Relaxed structures from a DFT study of Y in place of Zr paired with a vacancy of O at the 180° domain wall on (010) in polar orthorhombic (Pca21) ZrO2

They can include metastable forms and reference structures, such as a clean host or a free molecule. Learned potentials proposed many of the starting structures, and made any amorphous part.

The defect with the wall at one place (O175YZr87, charge +1), relaxed in r2SCAN+rVV10:
263
Lattice="5.0826 5.2714 0 -5.0826 5.2714 0 0.0003 -0.0006 55.8337" pbc="T T T"
O -1.308 1.595 0.08
O -3.847 6.377 0.075
O 1.235 6.377 0.075
O -1.307 6.866 0.08
Zr 0.002 2.675 1.283
Zr -2.548 5.286 1.282
Zr 2.535 5.286 1.282
Zr 0.002 7.947 1.283
O 1.276 1.652 2.537
O -1.289 3.696 2.544
O -3.83 4.252 2.545
O 1.253 4.252 2.545
O -1.267 6.297 2.541
O 3.816 6.297 2.541
O 1.276 6.923 2.537
O -1.29 8.968 2.544
Zr -2.561 2.67 3.829
Zr 2.522 2.669 3.829
Zr -0.028 5.265 3.828
Zr 5.054 5.265 3.828
O -1.257 1.568 5.011
O -3.797 6.356 5.007
O 1.285 6.356 5.007
O -1.258 6.84 5.011
O 1.359 3.76 5.16
O -1.183 4.163 5.156
O 3.899 4.163 5.156
O 1.359 9.032 5.16
Zr 0.072 2.53 6.299
Zr -2.474 5.388 6.299
Zr 2.609 5.388 6.299
Zr 0.072 7.801 6.299
O 1.808 1.891 7.329
O -0.733 6.02 7.327
O 4.35 6.02 7.327
O 1.808 7.162 7.329
O -0.781 3.399 7.921
O -3.321 4.511 7.921
O 1.761 4.511 7.921
O -0.781 8.67 7.921
Zr -2.526 2.782 8.977
Zr 2.556 2.782 8.977
Zr 0.014 5.126 8.975
Zr 0.014 10.398 8.975
O -1.239 1.433 9.986
O -3.779 6.472 9.986
O 1.303 6.472 9.986
O -1.239 6.704 9.986
O 1.305 3.843 10.341
O -1.235 4.062 10.341
O 3.847 4.062 10.341
O 1.305 9.114 10.341
Zr 0.029 2.477 11.342
Zr -2.513 5.424 11.343
Zr 2.57 5.424 11.343
Zr 0.029 7.749 11.342
O 1.849 1.923 12.354
O -0.692 5.976 12.354
O 4.391 5.976 12.354
O 1.849 7.194 12.354
O -0.684 3.338 13.041
O -3.225 4.559 13.041
O 1.858 4.559 13.041
O -0.684 8.609 13.041
Zr -2.503 2.785 14.035
Zr 2.58 2.785 14.035
Zr 0.038 5.11 14.034
Zr 0.038 10.381 14.034
O -1.229 1.419 15.053
O -3.77 6.472 15.054
O 1.312 6.472 15.053
O -1.229 6.691 15.053
O 1.322 3.828 15.408
O -1.219 4.063 15.408
O 3.864 4.063 15.408
O 1.322 9.1 15.408
Zr 0.032 2.479 16.4
Zr -2.511 5.408 16.402
Zr 2.572 5.409 16.402
Zr 0.032 7.751 16.4
O 1.772 1.858 17.477
O -0.768 6.028 17.477
O 4.314 6.028 17.478
O 1.772 7.129 17.477
O -0.699 3.372 18.064
O -3.239 4.512 18.065
O 1.844 4.512 18.065
O -0.699 8.644 18.064
Zr -2.433 2.732 19.077
Zr 0.104 5.146 19.077
Zr -2.433 8.004 19.076
Zr 0.105 10.417 19.077
O -1.156 1.5 20.237
O -3.698 6.373 20.24
O 1.385 6.373 20.24
O -1.156 6.771 20.237
O 1.337 3.696 20.383
O -1.203 4.175 20.388
O 3.879 4.175 20.387
O 1.337 8.968 20.383
Zr 0.034 2.585 21.545
Zr -2.516 5.277 21.545
Zr 2.567 5.278 21.545
Zr 0.033 7.856 21.544
O 1.302 1.569 22.85
O -1.238 6.279 22.848
O 3.844 6.279 22.849
O 1.302 6.841 22.848
O -1.177 3.609 22.866
O -3.719 4.24 22.863
O 1.363 4.239 22.862
O -1.176 8.88 22.866
Zr -2.474 2.592 24.092
Zr -5.022 5.245 24.093
Zr 0.059 5.245 24.092
Zr -2.473 7.864 24.092
O 1.308 3.666 25.317
O -1.231 4.16 25.321
O 3.85 4.161 25.32
O 1.307 8.937 25.317
O -1.361 1.488 25.47
O -3.904 6.337 25.476
O 1.18 6.336 25.472
O -1.36 6.76 25.468
Zr -0.037 2.7 26.571
Zr -2.581 5.12 26.572
Zr 2.5 5.121 26.57
Zr -0.037 7.971 26.571
O -1.769 3.341 27.638
O -4.31 4.473 27.64
O 0.777 4.47 27.639
O -1.768 8.614 27.638
O 0.785 1.837 28.235
O -1.753 5.979 28.23
O 3.333 5.981 28.231
O 0.791 7.103 28.227
Zr 0.001 0.097 29.249
Zr 0.004 5.364 29.249
Zr -2.54 7.72 29.249
Zr 2.547 7.708 29.247
O 1.274 3.789 30.305
O -1.27 4.009 30.296
O 3.808 4.029 30.297
O 1.269 9.059 30.295
O 1.245 6.42 30.638
O -1.299 6.652 30.641
O -1.303 1.38 30.666
O -3.843 6.422 30.655
Zr -0.005 2.733 31.632
Zr -2.553 5.053 31.601
Zr 2.536 5.075 31.635
Zr -0.008 8.007 31.609
O -1.817 3.303 32.685
O 0.728 4.502 32.658
O -1.815 8.578 32.656
O 0.733 9.772 32.681
O -1.843 5.935 33.313
O 0.723 7.153 33.306
O 0.671 1.878 33.371
O 3.242 5.919 33.409
Zr -0.009 0.069 34.334
Zr -0.059 5.387 34.274
Zr -2.547 7.674 34.295
Zr 2.518 7.691 34.339
O 1.269 3.794 35.337
O -1.29 4.006 35.375
O 3.788 3.965 35.362
O 1.237 9.021 35.413
O 1.202 6.396 35.624
O -3.819 6.358 35.687
O -1.287 6.694 35.677
O 3.746 6.601 35.896
Zr 2.427 5.017 36.567
Zr 0.035 2.728 36.72
Zr -2.497 5.075 36.742
Zr 0.014 7.991 36.765
O 0.883 4.401 37.788
O -1.559 3.342 37.871
O 3.555 3.774 37.943
O -3.964 4.24 37.918
O -1.567 6.226 38.225
O 1.149 6.904 38.191
O 0.906 1.772 38.254
Y -0.053 0.079 39.421
Zr -0.026 5.432 39.416
Zr 2.465 2.554 39.459
Zr 2.355 8.016 39.455
O 1.094 3.853 40.407
O -1.418 1.556 40.516
O -1.428 4.242 40.453
O 3.596 4.114 40.552
O 1.118 9.124 40.579
O -1.353 6.785 40.725
O 1.212 1.313 40.836
O 1.142 6.53 40.754
Zr -0.149 2.806 41.803
Zr 2.372 5.175 41.842
Zr -2.661 5.212 41.871
Zr -0.175 8.098 41.905
O -1.928 3.39 42.797
O 0.6 4.588 42.797
O 3.147 3.412 42.883
O 0.629 9.878 42.863
O 3.23 6.079 43.418
O 0.643 1.973 43.488
O -1.853 6.072 43.485
O 0.673 7.206 43.493
Zr -0.094 0.214 44.538
Zr -0.082 5.468 44.544
Zr 2.456 7.812 44.525
Zr 2.437 2.53 44.563
O 1.154 3.898 45.51
O -1.385 4.111 45.497
O 3.698 4.119 45.514
O 1.162 9.161 45.509
O 1.176 1.261 45.884
O -1.37 1.475 45.859
O 1.185 6.532 45.873
O -1.358 6.732 45.882
Zr -0.099 2.838 46.907
Zr -2.633 5.156 46.902
Zr 2.448 5.163 46.905
Zr -0.089 8.113 46.9
O -1.919 3.382 47.874
O 3.163 3.382 47.876
O 0.621 4.612 47.876
O 0.626 9.884 47.88
O 0.638 1.972 48.57
O -1.904 6.022 48.572
O 3.189 6.028 48.566
O 0.643 7.24 48.566
Zr -0.076 0.198 49.598
Zr -0.079 5.47 49.597
Zr -2.618 7.795 49.595
Zr 2.463 7.794 49.598
O 1.18 3.885 50.578
O -1.361 4.105 50.578
O 3.722 4.106 50.578
O 1.181 9.155 50.58
O 1.198 1.244 50.935
O -1.345 1.474 50.935
O 1.198 6.516 50.933
O -1.344 6.745 50.935
Zr -0.061 2.82 51.965
Zr -2.603 5.166 51.963
Zr 2.479 5.166 51.963
Zr -0.061 8.091 51.965
O -1.814 3.432 52.998
O 3.269 3.432 52.998
O -4.354 4.553 52.998
O 0.728 4.553 52.997
O 0.699 1.926 53.593
O -1.841 6.058 53.592
O 3.242 6.058 53.592
O 0.7 7.197 53.593
Zr -0.107 0.145 54.642
Zr 2.438 2.56 54.642
Zr -0.107 5.416 54.642
Zr 2.439 7.832 54.642
O 1.131 3.78 55.762
O -1.411 4.192 55.757
O 3.672 4.192 55.757
O 1.131 9.051 55.762

The defect with the wall at one place (O175YZr87, charge +1), relaxed in r2SCAN+rVV10:
263
Lattice="5.0826 5.2714 0 -5.0826 5.2714 0 0.0003 -0.0006 55.8337" pbc="T T T"
O -1.362 1.563 0.067
O -3.904 6.356 0.068
O 1.179 6.355 0.067
O -1.362 6.834 0.066
Zr -0.05 2.672 1.219
Zr -2.589 5.247 1.219
Zr 2.493 5.249 1.22
Zr -0.05 7.943 1.219
O 1.149 1.642 2.55
O -1.317 3.682 2.528
O -3.858 4.242 2.529
O 1.224 4.241 2.527
O -1.391 6.282 2.547
O 3.691 6.281 2.549
O 1.15 6.913 2.548
O -1.316 8.953 2.529
Zr 2.466 2.648 3.765
Zr -0.074 5.278 3.766
Zr 5.009 5.278 3.767
Zr 2.466 7.92 3.767
O -1.313 1.581 5.002
O -3.857 6.349 5.004
O 1.226 6.35 5
O -1.315 6.852 4.999
O 1.367 3.748 5.152
O -1.174 4.18 5.155
O 3.909 4.183 5.158
O 1.367 9.019 5.155
Zr 0.04 2.543 6.247
Zr -2.5 5.389 6.25
Zr 2.579 5.39 6.247
Zr 0.037 7.812 6.249
O 1.757 1.885 7.329
O -0.778 6.04 7.322
O 4.29 6.053 7.337
O 1.758 7.16 7.33
O -0.783 3.409 7.91
O -3.323 4.52 7.909
O 1.755 4.523 7.901
O -0.786 8.681 7.906
Zr -2.518 2.78 8.922
Zr 2.552 2.789 8.923
Zr 0.015 5.144 8.925
Zr 0.012 10.416 8.921
O -1.243 1.46 10.018
O -3.803 6.474 9.988
O 1.294 6.475 9.991
O -1.255 6.722 9.976
O 1.321 3.836 10.315
O -1.212 4.09 10.338
O 3.868 4.102 10.329
O 1.328 9.111 10.32
Zr 0.033 2.51 11.314
Zr -2.526 5.423 11.29
Zr 2.568 5.441 11.319
Zr 0.035 7.775 11.288
O 1.801 1.889 12.355
O -0.769 6.036 12.358
O 1.796 7.19 12.393
O 4.293 6.063 12.481
O -3.206 4.532 13.031
O 1.808 4.538 12.967
O -0.684 8.659 12.979
O -0.685 3.349 13.052
Zr 2.645 2.785 13.942
Zr -2.448 2.764 14.038
Zr 0.026 5.165 13.953
Zr 0.112 10.401 14.016
O 1.34 6.442 15.018
O -3.737 6.509 15.053
O -1.187 6.785 15.077
O 1.368 3.852 15.301
O 3.886 4.156 15.336
O -1.184 4.162 15.375
O 1.348 9.059 15.378
O -1.207 1.47 15.457
Zr 2.455 5.332 16.331
Zr 0.152 2.688 16.428
Zr -2.52 5.413 16.414
Zr 0.053 7.778 16.455
O -0.826 6.052 17.48
O 1.791 6.99 17.491
O 1.492 1.649 17.602
O 1.557 4.342 17.901
O -0.987 8.825 17.876
O -3.293 4.344 17.957
O -0.827 3.232 18.078
Zr -0.042 5.095 19.145
Zr -2.578 2.753 19.164
Zr 2.509 2.773 19.169
Y 0.088 10.398 19.161
O -1.271 1.431 20.115
O 1.274 6.427 20.114
O -1.23 6.695 20.082
O -3.723 6.53 20.232
O 1.242 3.85 20.435
O 3.754 3.964 20.507
O -1.286 4.056 20.468
O 1.279 9.102 20.507
Zr 0.001 2.465 21.524
Zr 2.549 5.409 21.513
Zr -0.012 7.741 21.523
Zr -2.522 5.433 21.557
O 1.818 1.935 22.547
O -0.707 5.97 22.489
O 4.38 5.953 22.472
O 1.838 7.199 22.481
O -0.742 3.348 23.18
O -3.272 4.559 23.202
O 1.803 4.554 23.179
O -0.719 8.607 23.205
Zr -2.563 2.785 24.214
Zr 2.53 2.793 24.237
Zr -0.013 5.102 24.226
Zr -0.013 10.38 24.223
O -1.268 1.413 25.174
O -3.812 6.481 25.199
O 1.272 6.484 25.181
O -1.267 6.68 25.183
O 1.254 3.858 25.565
O -1.285 4.041 25.563
O 3.8 4.051 25.573
O 1.255 9.123 25.564
Zr -0.015 2.468 26.578
Zr -2.553 5.425 26.579
Zr 2.528 5.432 26.58
Zr -0.013 7.743 26.578
O 1.822 1.934 27.556
O -0.718 5.968 27.554
O 4.359 5.971 27.556
O 1.822 7.207 27.553
O -0.729 3.339 28.254
O -3.271 4.563 28.256
O 1.814 4.564 28.255
O -0.727 8.609 28.256
Zr -2.555 2.789 29.274
Zr 2.528 2.789 29.273
Zr -0.014 5.112 29.273
Zr -0.014 10.384 29.274
O -1.272 1.425 30.259
O -3.814 6.478 30.259
O 1.269 6.478 30.258
O -1.272 6.696 30.259
O 1.257 3.838 30.616
O -1.285 4.064 30.616
O 3.798 4.065 30.617
O 1.257 9.11 30.617
Zr -0.025 2.487 31.639
Zr -2.566 5.416 31.639
Zr 2.516 5.416 31.639
Zr -0.025 7.759 31.639
O 1.729 1.877 32.679
O -0.812 6.026 32.678
O 4.27 6.027 32.679
O 1.729 7.148 32.678
O -0.774 3.381 33.274
O -3.316 4.522 33.274
O 1.767 4.522 33.274
O -0.774 8.653 33.274
Zr -2.511 2.744 34.317
Zr 2.572 2.744 34.317
Zr 0.031 5.16 34.317
Zr 0.031 10.431 34.317
O -1.208 1.521 35.442
O -3.75 6.383 35.441
O 1.333 6.383 35.441
O -1.208 6.793 35.442
O 1.238 3.71 35.591
O -1.303 4.195 35.591
O 3.78 4.195 35.591
O 1.238 8.981 35.591
Zr -0.063 2.619 36.79
Zr -2.604 5.287 36.79
Zr 2.479 5.287 36.79
Zr -0.063 7.89 36.79
O 1.226 1.597 38.058
O -1.327 3.64 38.055
O -3.868 4.267 38.055
O 1.215 4.267 38.055
O -1.316 6.309 38.058
O 3.767 6.31 38.058
O 1.226 6.869 38.057
O -1.327 8.911 38.055
Zr 2.508 2.616 39.337
Zr -0.033 5.291 39.336
Zr 5.05 5.291 39.337
Zr 2.508 7.888 39.337
O 1.205 3.713 40.524
O -1.336 4.196 40.523
O 3.746 4.196 40.523
O 1.205 8.984 40.524
O -1.416 1.522 40.672
O -3.958 6.387 40.672
O 1.125 6.387 40.672
O -1.417 6.793 40.672
Zr -0.122 2.747 41.808
Zr -2.662 5.162 41.808
Zr 2.42 5.162 41.808
Zr -0.122 8.018 41.808
O -1.857 3.385 42.842
O 3.226 3.385 42.842
O 0.684 4.525 42.842
O 0.684 9.796 42.842
O 0.732 1.877 43.434
O -1.81 6.034 43.434
O 3.273 6.034 43.434
O 0.731 7.148 43.434
Zr -0.061 0.148 44.485
Zr -0.061 5.419 44.485
Zr -2.602 7.763 44.485
Zr 2.48 7.763 44.485
O 1.196 3.84 45.5
O -1.346 4.071 45.5
O 3.737 4.071 45.5
O 1.196 9.111 45.5
O -1.351 1.431 45.855
O -3.893 6.481 45.855
O 1.19 6.481 45.855
O -1.351 6.702 45.855
Zr -0.071 2.793 46.852
Zr -2.612 5.119 46.852
Zr 2.471 5.119 46.852
Zr -0.071 8.064 46.852
O -1.887 3.349 47.868
O 3.195 3.349 47.868
O 0.654 4.563 47.868
O 0.654 9.835 47.868
O 0.646 1.932 48.554
O -1.895 5.98 48.554
O 3.187 5.98 48.554
O 0.646 7.204 48.554
Zr -0.074 0.159 49.544
Zr -0.074 5.43 49.544
Zr -2.615 7.754 49.544
Zr 2.467 7.754 49.544
O 1.197 3.848 50.568
O -1.344 4.066 50.568
O 3.738 4.066 50.568
O 1.197 9.119 50.568
O -1.357 1.44 50.922
O -3.898 6.474 50.922
O 1.184 6.474 50.922
O -1.357 6.711 50.922
Zr -0.062 2.785 51.91
Zr -2.603 5.129 51.911
Zr 2.479 5.129 51.911
Zr -0.062 8.056 51.91
O -1.799 3.408 52.992
O 3.284 3.409 52.992
O -4.34 4.506 52.992
O 0.743 4.506 52.992
O 0.673 1.892 53.578
O -1.869 6.022 53.578
O 3.214 6.022 53.579
O 0.673 7.163 53.578
Zr 2.41 2.527 54.586
Zr -0.13 5.389 54.586
Zr 4.953 5.389 54.586
Zr 2.41 7.798 54.586
O 1.139 3.76 55.752
O -1.402 4.156 55.753
O 3.681 4.157 55.754
O 1.14 9.032 55.753

The defect with the wall at one place (O175YZr87, charge +1), relaxed in r2SCAN+rVV10:
263
Lattice="5.0826 5.2714 0 -5.0826 5.2714 0 0.0003 -0.0006 55.8337" pbc="T T T"
O -1.297 1.565 0.065
O -3.839 6.356 0.067
O 1.244 6.356 0.067
O -1.297 6.836 0.065
Zr -0.002 2.669 1.25
Zr -2.538 5.258 1.251
Zr 2.545 5.258 1.251
Zr -0.002 7.94 1.25
O 1.234 1.647 2.543
O -1.287 3.684 2.535
O -3.829 4.251 2.534
O 1.254 4.251 2.534
O -1.306 6.288 2.54
O 3.776 6.288 2.54
O 1.234 6.918 2.543
O -1.287 8.956 2.535
Zr 2.498 2.67 3.802
Zr -0.038 5.273 3.802
Zr 5.045 5.273 3.802
Zr 2.498 7.942 3.802
O -1.287 1.582 5.007
O -3.829 6.367 5.01
O 1.254 6.367 5.01
O -1.287 6.854 5.007
O 1.352 3.768 5.154
O -1.188 4.183 5.156
O 3.894 4.183 5.156
O 1.352 9.039 5.154
Zr 0.044 2.551 6.28
Zr -2.495 5.403 6.28
Zr 2.588 5.403 6.28
Zr 0.044 7.822 6.28
O 1.777 1.912 7.328
O -0.765 6.047 7.329
O 4.317 6.047 7.329
O 1.777 7.183 7.328
O -0.804 3.419 7.922
O -3.346 4.54 7.922
O 1.737 4.54 7.922
O -0.804 8.69 7.922
Zr -2.559 2.809 8.96
Zr 2.524 2.809 8.961
Zr -0.017 5.152 8.962
Zr -0.017 10.423 8.962
O -1.28 1.46 9.991
O -3.822 6.503 9.991
O 1.261 6.503 9.991
O -1.28 6.731 9.991
O 1.276 3.871 10.346
O -1.266 4.093 10.346
O 3.817 4.092 10.346
O 1.276 9.142 10.346
Zr -0.011 2.51 11.333
Zr -2.552 5.455 11.332
Zr 2.53 5.455 11.332
Zr -0.011 7.781 11.332
O 1.811 1.958 12.356
O -0.731 6.009 12.356
O 4.352 6.009 12.356
O 1.811 7.23 12.357
O -0.725 3.366 13.055
O -3.267 4.603 13.055
O 1.816 4.603 13.055
O -0.724 8.637 13.055
Zr -2.56 2.829 14.03
Zr 2.523 2.829 14.03
Zr -0.018 5.141 14.031
Zr -0.019 10.412 14.031
O -1.294 1.446 15.048
O -3.836 6.527 15.049
O -1.294 6.717 15.05
O 1.248 6.527 15.05
O 1.266 3.886 15.429
O -1.275 4.087 15.43
O 3.807 4.086 15.43
O 1.267 9.159 15.432
Zr -0.024 2.51 16.388
Zr -2.565 5.465 16.388
Zr 2.518 5.463 16.389
Zr -0.024 7.782 16.391
O 1.799 1.962 17.422
O -0.741 6.016 17.425
O 4.345 6.015 17.421
O 1.803 7.233 17.425
O -0.724 3.372 18.124
O -3.259 4.615 18.129
O 1.821 4.609 18.122
O -0.714 8.637 18.126
Zr -2.556 2.838 19.085
Zr 2.527 2.827 19.089
Zr -0.015 5.141 19.088
Zr -0.013 10.425 19.09
O -1.294 1.468 20.113
O -3.839 6.525 20.133
O 1.247 6.525 20.129
O -1.295 6.719 20.134
O 1.271 3.873 20.479
O -1.265 4.106 20.509
O 3.813 4.099 20.483
O 1.277 9.151 20.504
Zr 2.519 5.458 21.441
Zr -0.019 7.782 21.44
Zr -0.036 2.53 21.462
Zr -2.572 5.456 21.474
O 1.727 1.932 22.524
O 4.295 6.055 22.491
O -0.812 6.079 22.579
O 1.74 7.202 22.554
O 1.777 4.596 23.123
O -0.73 8.696 23.13
O -0.761 3.406 23.21
O -3.249 4.608 23.206
Zr 2.622 2.799 24.089
Zr -0.009 10.453 24.132
Zr -2.542 2.783 24.176
Zr 0.022 5.14 24.172
O -1.243 1.467 25.206
O -3.82 6.473 25.294
O -1.256 6.769 25.312
O 1.317 3.751 25.375
O 1.28 6.427 25.363
O 3.786 4.202 25.461
O 1.208 9.041 25.478
O -1.228 4.119 25.698
Zr 0.073 2.518 26.486
Zr 2.45 5.303 26.643
Zr -2.61 5.385 26.608
Zr -0.066 7.853 26.618
O 0.937 4.25 27.741
O -1.348 1.401 27.822
O 1.317 1.584 27.861
O -1.283 6.255 27.943
O -1.303 8.97 27.893
O -3.338 4.117 27.986
O 1.182 6.821 27.989
Y -5.023 5.3 29.183
Zr 0.106 5.364 29.27
Zr -2.443 7.794 29.306
Zr 2.483 7.783 29.331
O -1.301 4.074 30.111
O 1.273 3.775 30.29
O 3.768 4.043 30.412
O 1.323 6.447 30.549
O -1.2 6.679 30.548
O 1.254 8.991 30.458
O -1.262 1.421 30.579
O -3.715 6.503 30.587
Zr 0.025 2.723 31.655
Zr -2.538 5.097 31.659
Zr 2.56 5.118 31.706
Zr -0.047 8.041 31.752
O -1.77 3.342 32.62
O 0.724 4.56 32.622
O -4.315 4.567 32.706
O -1.797 8.637 32.739
O 0.777 1.909 33.332
O -1.74 6.012 33.285
O 3.336 6.003 33.337
O 0.816 7.157 33.329
Zr 0.033 0.146 34.399
Zr 0.039 5.41 34.364
Zr -2.517 7.732 34.409
Zr 2.591 7.755 34.369
O 1.277 3.841 35.343
O -1.262 4.055 35.334
O 3.824 4.055 35.368
O 1.285 9.103 35.356
O -1.243 1.42 35.727
O -3.783 6.479 35.732
O 1.304 6.482 35.712
O -1.237 6.668 35.716
Zr 2.561 5.109 36.748
Zr 0.025 8.057 36.745
Zr 0.022 2.793 36.751
Zr -2.515 5.094 36.75
O -1.813 3.325 37.717
O -4.355 4.565 37.721
O 0.721 4.572 37.715
O -1.821 8.591 37.717
O 0.736 1.924 38.425
O -1.802 5.97 38.424
O 3.281 5.97 38.425
O 0.743 7.192 38.423
Zr 0.028 0.153 39.447
Zr 0.027 5.426 39.449
Zr -2.514 7.741 39.446
Zr 2.569 7.739 39.45
O 1.28 3.851 40.41
O -1.261 4.044 40.411
O 3.822 4.045 40.411
O 1.281 9.121 40.412
O -1.247 1.405 40.798
O -3.788 6.49 40.796
O 1.295 6.491 40.797
O -1.246 6.676 40.796
Zr 0.02 2.794 41.804
Zr -2.521 5.102 41.804
Zr 2.562 5.102 41.805
Zr 0.019 8.066 41.804
O -1.825 3.325 42.78
O -4.367 4.572 42.78
O 0.715 4.573 42.779
O -1.826 8.596 42.78
O 0.722 1.93 43.493
O -1.82 5.969 43.493
O 3.262 5.968 43.493
O 0.721 7.202 43.493
Zr 0.015 0.157 44.504
Zr 0.015 5.429 44.504
Zr -2.527 7.743 44.505
Zr 2.556 7.743 44.505
O 1.271 3.854 45.477
O -1.27 4.047 45.477
O 3.812 4.047 45.477
O 1.271 9.125 45.477
O -1.261 1.41 45.862
O -3.803 6.492 45.861
O 1.28 6.492 45.861
O -1.261 6.681 45.861
Zr 0.009 2.796 46.861
Zr -2.532 5.107 46.861
Zr 2.55 5.107 46.861
Zr 0.009 8.067 46.861
O -1.827 3.335 47.852
O -4.369 4.569 47.852
O 0.714 4.569 47.852
O -1.827 8.607 47.852
O 0.709 1.931 48.553
O -1.833 5.975 48.553
O 3.25 5.975 48.553
O 0.709 7.202 48.553
Zr -0.008 0.155 49.559
Zr -0.008 5.427 49.559
Zr -2.55 7.751 49.559
Zr 2.533 7.751 49.559
O 1.252 3.845 50.561
O -1.29 4.063 50.561
O 3.793 4.063 50.561
O 1.252 9.116 50.561
O -1.287 1.433 50.917
O -3.828 6.475 50.917
O 1.254 6.475 50.917
O -1.287 6.704 50.917
Zr -0.004 2.784 51.928
Zr -2.545 5.126 51.93
Zr 2.538 5.126 51.93
Zr -0.004 8.056 51.928
O -1.754 3.398 52.986
O -4.296 4.512 52.986
O 0.787 4.512 52.986
O -1.754 8.67 52.986
O 0.732 1.89 53.578
O -1.81 6.022 53.579
O 3.272 6.022 53.579
O 0.732 7.161 53.578
Zr -0.075 0.114 54.61
Zr -0.075 5.385 54.61
Zr -2.619 7.802 54.609
Zr 2.464 7.802 54.609
O 1.17 3.756 55.752
O -1.371 4.163 55.754
O 3.712 4.163 55.754
O 1.17 9.027 55.752
